Relaxed crystal structures

W3NiP2 (P21/m), relaxed in r2SCAN:
{"group": "P2_1/m", "cell": {"a": 5.765, "b": 3.92, "c": 7.101, "beta": 89.3}, "sites": [["W", "2e", 0.0167, 0.25, 0.6784], ["W", "2e", 0.5223, 0.25, 0.8307], ["Ni", "2e", 0.1303, 0.25, 0.0591], ["W", "2e", 0.6393, 0.25, 0.4434], ["P", "2e", 0.2293, 0.25, 0.3603], ["P", "2e", 0.749, 0.25, 0.112]]}

WMnP (Pnma), relaxed in r2SCAN:
{"group": "Pnma", "cell": {"a": 5.793, "b": 3.732, "c": 6.98}, "sites": [["W", "4c", 0.0409, 0.25, 0.6681], ["Mn", "4c", 0.1384, 0.25, 0.0543], ["P", "4c", 0.2536, 0.25, 0.365]]}

WFeP (Pnma), no spin, relaxed in r2SCAN:
{"group": "Pnma", "cell": {"a": 5.861, "b": 3.642, "c": 6.679}, "sites": [["W", "4c", 0.0274, 0.25, 0.1708], ["Fe", "4c", 0.1402, 0.25, 0.5643], ["P", "4c", 0.2719, 0.25, 0.8782]]}

WFeP (Pnma), relaxed in PBE:
{"group": "Pnma", "cell": {"a": 5.884, "b": 3.684, "c": 6.727}, "sites": [["W", "4c", 0.0278, 0.25, 0.6709], ["Fe", "4c", 0.1407, 0.25, 0.0645], ["P", "4c", 0.271, 0.25, 0.3776]]}

VWP (Pnma), relaxed in r2SCAN:
{"group": "Pnma", "cell": {"a": 6.62, "b": 3.203, "c": 7.464}, "sites": [["W", "4c", 0.0254, 0.25, 0.6518], ["V", "4c", 0.1401, 0.25, 0.0596], ["P", "4c", 0.2683, 0.25, 0.3521]]}

BaW3P3 (P63/m), relaxed in r2SCAN:
{"group": "P6_3/m", "cell": {"a": 8.947, "c": 4.384}, "sites": [["Ba", "2c", "1/3", "2/3", 0.25], ["W", "6h", 0.0402, 0.1972, 0.25], ["P", "6h", 0.3566, 0.2851, 0.25]]}

RaW3P3 (P63/m), relaxed in r2SCAN:
{"group": "P6_3/m", "cell": {"a": 9.103, "c": 4.391}, "sites": [["Ra", "2c", "1/3", "2/3", 0.25], ["W", "6h", 0.0362, 0.1927, 0.25], ["P", "6h", 0.3486, 0.2835, 0.25]]}

BaW2P2 (P-6m2), relaxed in r2SCAN:
{"group": "P-6m2", "cell": {"a": 9.939, "c": 4.401}, "sites": [["Ba", "3k", 0.5217, 0.4783, 0.5], ["W", "3j", 0.0948, 0.9052, 0], ["W", "3k", 0.909, 0.091, 0.5], ["P", "3j", 0.8262, 0.1738, 0], ["P", "3k", 0.1694, 0.8306, 0.5]]}

Ba3W6P7 (Amm2), relaxed in r2SCAN:
{"group": "Amm2", "cell": {"a": 4.401, "b": 10.095, "c": 17.575}, "sites": [["Ba", "2a", 0, 0, 0], ["Ba", "4d", 0, 0.2226, 0.2025], ["W", "2a", 0, 0, 0.3709], ["W", "2b", 0.5, 0, 0.552], ["W", "4d", 0, 0.1347, 0.506], ["W", "4e", 0.5, 0.1427, 0.4123], ["P", "2a", 0, 0, 0.6269], ["P", "2b", 0.5, 0, 0.1663], ["P", "2b", 0.5, 0, 0.292], ["P", "4d", 0, 0.2465, 0.8807], ["P", "4e", 0.5, 0.2482, 0.043]]}

Ba2W3P3 (P-6m2), relaxed in PBE:
{"group": "P-6m2", "cell": {"a": 9.753, "c": 4.459}, "sites": [["Ba", "3k", 0.5373, 0.4627, 0.5], ["Ba", "1c", "1/3", "2/3", 0], ["W", "3j", 0.0957, 0.9043, 0], ["W", "3k", 0.9071, 0.0929, 0.5], ["P", "3j", 0.8237, 0.1763, 0], ["P", "3k", 0.1778, 0.8222, 0.5]]}

SrW2P2 (P-6m2), relaxed in PBE:
{"group": "P-6m2", "cell": {"a": 9.614, "c": 4.412}, "sites": [["Sr", "3k", 0.5228, 0.4772, 0.5], ["W", "3j", 0.0983, 0.9017, 0], ["W", "3k", 0.9052, 0.0948, 0.5], ["P", "3j", 0.8191, 0.1809, 0], ["P", "3k", 0.1763, 0.8237, 0.5]]}

BaW2P2 (Amm2), relaxed in PBE:
{"group": "Amm2", "cell": {"a": 4.44, "b": 9.902, "c": 16.979}, "sites": [["Ba", "2a", 0, 0, 0], ["Ba", "4e", 0.5, 0.2104, 0.2691], ["W", "2a", 0, 0, 0.6325], ["W", "2b", 0.5, 0, 0.4424], ["W", "4d", 0, 0.1387, 0.4865], ["W", "4e", 0.5, 0.142, 0.5808], ["P", "2a", 0, 0, 0.3577], ["P", "2b", 0.5, 0, 0.7058], ["P", "4d", 0, 0.2442, 0.1241], ["P", "4e", 0.5, 0.2366, 0.9505]]}

BaW2P2 (Amm2), relaxed in r2SCAN:
{"group": "Amm2", "cell": {"a": 4.415, "b": 9.906, "c": 16.982}, "sites": [["Ba", "2a", 0, 0, 0], ["Ba", "4e", 0.5, 0.2102, 0.2692], ["W", "2a", 0, 0, 0.6325], ["W", "2b", 0.5, 0, 0.4435], ["W", "4d", 0, 0.1375, 0.4873], ["W", "4e", 0.5, 0.1409, 0.5805], ["P", "2a", 0, 0, 0.3586], ["P", "2b", 0.5, 0, 0.7052], ["P", "4d", 0, 0.2451, 0.1241], ["P", "4e", 0.5, 0.2374, 0.9508]]}
